Relaxed structures: Cu(111) on Ta-ended Ta2N(10−11) (ε-Fe2N structure)

The metal film is strained to fit the substrate, and the learned potential PET-MAD placed it. DFT then relaxed the substrate's upper half and the film's two nearest planes, with the rest of the film rigid.

The substrate's slab alone (18 N and 36 Ta atoms), relaxed in r2SCAN+rVV10:
54
Lattice="1.9307 -4.9132 0 12.5026 4.9132 0 0 0 27.9881" pbc="T T F"
N 4.612 -3.585 5.5
N 9.898 1.328 5.5
Ta 4.726 1.009 5.64
Ta 11.942 1.009 5.64
Ta 2.559 -3.684 5.957
N 6.355 -0.297 6.042
N 13.572 -0.297 6.042
Ta 7.845 1.229 5.957
Ta 4.801 -1.769 6.505
Ta 10.087 3.144 6.505
N 2.665 -1.759 6.614
N 9.882 -1.759 6.614
Ta 7.747 -1.654 6.89
Ta 13.033 3.26 6.89
Ta 2.764 0.173 7.452
Ta 9.98 0.173 7.452
Ta 5.882 0.456 8.083
Ta 13.099 0.456 8.083
Ta 2.876 -2.638 8.646
Ta 8.162 2.275 8.646
N 7.955 -2.501 8.883
N 13.241 2.412 8.883
Ta 5.829 -2.422 9.107
Ta 11.115 2.491 9.107
N 2.437 0.958 9.438
N 9.654 0.958 9.438
Ta 0.966 -0.565 9.728
Ta 8.183 -0.565 9.728
N 6.045 -0.46 9.996
N 11.331 4.453 9.996
Ta 3.895 -0.36 10.256
Ta 11.109 -0.36 10.256
Ta 6.251 1.517 10.88
Ta 13.459 1.523 10.889
Ta 3.923 -3.172 11.349
Ta 9.204 1.74 11.352
Ta 6.255 -1.329 11.913
Ta 11.533 3.599 11.923
N 4.107 -1.212 12.215
N 11.322 -1.21 12.206
Ta 1.969 -1.096 12.594
Ta 9.18 -1.101 12.572
N 5.801 2.252 12.86
N 13.002 2.265 12.9
Ta 4.304 0.785 13.05
Ta 11.522 0.777 13.067
N 9.416 0.833 13.411
N 2.217 0.856 13.418
Ta 2.086 -3.935 13.525
Ta 7.351 0.944 13.552
Ta 9.643 2.769 14.041
Ta 4.413 -2.125 14.052
Ta 12.23 3.346 14.537
Ta 7.041 -1.668 14.554

The substrate's slab alone (18 N and 36 Ta atoms), relaxed in r2SCAN+rVV10:
54
Lattice="1.9307 -4.9132 0 12.5026 4.9132 0 0 0 27.9881" pbc="T T F"
N 4.612 -3.585 5.5
N 9.898 1.328 5.5
Ta 4.726 1.009 5.64
Ta 11.942 1.009 5.64
Ta 2.559 -3.684 5.957
N 6.355 -0.297 6.042
N 13.572 -0.297 6.042
Ta 7.845 1.229 5.957
Ta 4.801 -1.769 6.505
Ta 10.087 3.144 6.505
N 2.665 -1.759 6.614
N 9.882 -1.759 6.614
Ta 7.747 -1.654 6.89
Ta 13.033 3.26 6.89
Ta 2.764 0.173 7.452
Ta 9.98 0.173 7.452
Ta 5.882 0.456 8.083
Ta 13.099 0.456 8.083
Ta 2.876 -2.638 8.646
Ta 8.162 2.275 8.646
N 7.955 -2.501 8.883
N 13.241 2.412 8.883
Ta 5.829 -2.422 9.107
Ta 11.115 2.491 9.107
N 2.437 0.958 9.438
N 9.654 0.958 9.438
Ta 0.966 -0.565 9.728
Ta 8.183 -0.565 9.728
N 6.045 -0.46 9.996
N 11.331 4.453 9.996
Ta 3.891 -0.363 10.254
Ta 11.107 -0.362 10.254
Ta 6.244 1.519 10.885
Ta 13.461 1.519 10.885
Ta 3.922 -3.175 11.349
Ta 9.208 1.739 11.349
Ta 6.254 -1.323 11.917
Ta 11.54 3.59 11.917
N 4.108 -1.213 12.209
N 11.325 -1.213 12.209
Ta 1.967 -1.099 12.579
Ta 9.183 -1.099 12.579
N 5.798 2.256 12.879
N 13.014 2.256 12.879
Ta 4.307 0.779 13.057
Ta 11.524 0.779 13.057
N 2.212 0.842 13.412
N 9.429 0.842 13.412
Ta 2.079 -3.953 13.543
Ta 7.365 0.961 13.543
Ta 4.386 -2.135 14.043
Ta 9.672 2.778 14.043
Ta 6.996 -1.625 14.544
Ta 12.282 3.289 14.544

The strained film alone (48 Cu atoms), relaxed in r2SCAN+rVV10:
48
Lattice="1.9307 -4.9132 0 12.5026 4.9132 0 0 0 27.9881" pbc="T T F"
Cu 5.468 -2.387 16.919
Cu 2.901 -1.978 16.919
Cu 9.635 -0.749 16.919
Cu 7.069 -0.34 16.919
Cu 4.502 0.069 16.919
Cu 1.936 0.479 16.919
Cu 13.803 0.888 16.919
Cu 11.236 1.298 16.919
Cu 8.67 1.707 16.919
Cu 6.103 2.117 16.919
Cu 12.837 3.345 16.919
Cu 10.271 3.754 16.919
Cu 4.064 -2.939 18.899
Cu 1.497 -2.53 18.899
Cu 8.231 -1.302 18.899
Cu 5.665 -0.892 18.899
Cu 3.098 -0.483 18.899
Cu 0.532 -0.073 18.899
Cu 12.398 0.336 18.899
Cu 9.832 0.745 18.899
Cu 7.266 1.155 18.899
Cu 4.699 1.564 18.899
Cu 11.433 2.793 18.899
Cu 8.867 3.202 18.899
Cu 2.661 -3.49 20.899
Cu 6.829 -1.852 20.899
Cu 4.262 -1.443 20.899
Cu 1.696 -1.033 20.899
Cu 10.996 -0.215 20.899
Cu 8.43 0.195 20.899
Cu 5.863 0.604 20.899
Cu 3.297 1.014 20.899
Cu 12.597 1.833 20.899
Cu 10.031 2.242 20.899
Cu 7.464 2.651 20.899
Cu 11.632 4.289 20.899
Cu 5.44 -2.398 22.955
Cu 2.873 -1.989 22.955
Cu 9.607 -0.761 22.955
Cu 7.041 -0.351 22.955
Cu 4.474 0.058 22.955
Cu 1.908 0.468 22.955
Cu 13.775 0.877 22.955
Cu 11.208 1.287 22.955
Cu 8.642 1.696 22.955
Cu 6.075 2.105 22.955
Cu 12.809 3.334 22.955
Cu 10.243 3.743 22.955
